Relaxed structures: ScTiRu6B

The Ti and Sc atoms of ScTiRu6B were arranged in different patterns on the sites that they share. All patterns used one cell of 18 atoms with 4 of these sites, and the atoms and the lattice relaxed.

ScTiRu6B (I-4m2), relaxed in r2SCAN (VASP):
{"group": "I-4m2", "cell": {"a": 5.597, "c": 7.942}, "sites": [["B", "2a", 0, 0, 0], ["Ru", "4e", 0, 0, 0.2625], ["Ru", "8g", 0.2366, 0.2366, 0.5], ["Sc", "2d", 0, 0.5, 0.75], ["Ti", "2c", 0, 0.5, 0.25]]}

ScTiRu6B (I-4m2), relaxed in PBEsol (GPAW):
{"group": "I-4m2", "cell": {"a": 5.56, "c": 7.882}, "sites": [["B", "2a", 0, 0, 0], ["Ru", "4e", 0, 0, 0.2632], ["Ru", "8g", 0.2362, 0.2362, 0.5], ["Sc", "2d", 0, 0.5, 0.75], ["Ti", "2c", 0, 0.5, 0.25]]}

ScTiRu6B (P42/mmc), relaxed in PBEsol (GPAW):
{"group": "P4_2/mmc", "cell": {"a": 5.596, "c": 7.803}, "sites": [["B", "2c", 0, 0.5, 0], ["Ru", "4i", 0, 0.5, 0.2657], ["Ru", "8q", 0.2493, 0.2723, 0.5], ["Sc", "2e", 0, 0, 0.25], ["Ti", "2f", 0.5, 0.5, 0.25]]}

ScTiRu6B (P4/nmm), relaxed in PBEsol (GPAW):
{"group": "P4/nmm", "origin": 2, "cell": {"a": 5.556, "c": 7.908}, "sites": [["B", "2c", 0.25, 0.25, 0.2365], ["Ru", "2c", 0.25, 0.25, 0.5038], ["Ru", "2c", 0.25, 0.25, 0.9769], ["Ru", "8j", 0.0138, 0.0138, 0.7376], ["Sc", "2a", 0.25, 0.75, 0], ["Ti", "2b", 0.25, 0.75, 0.5]]}
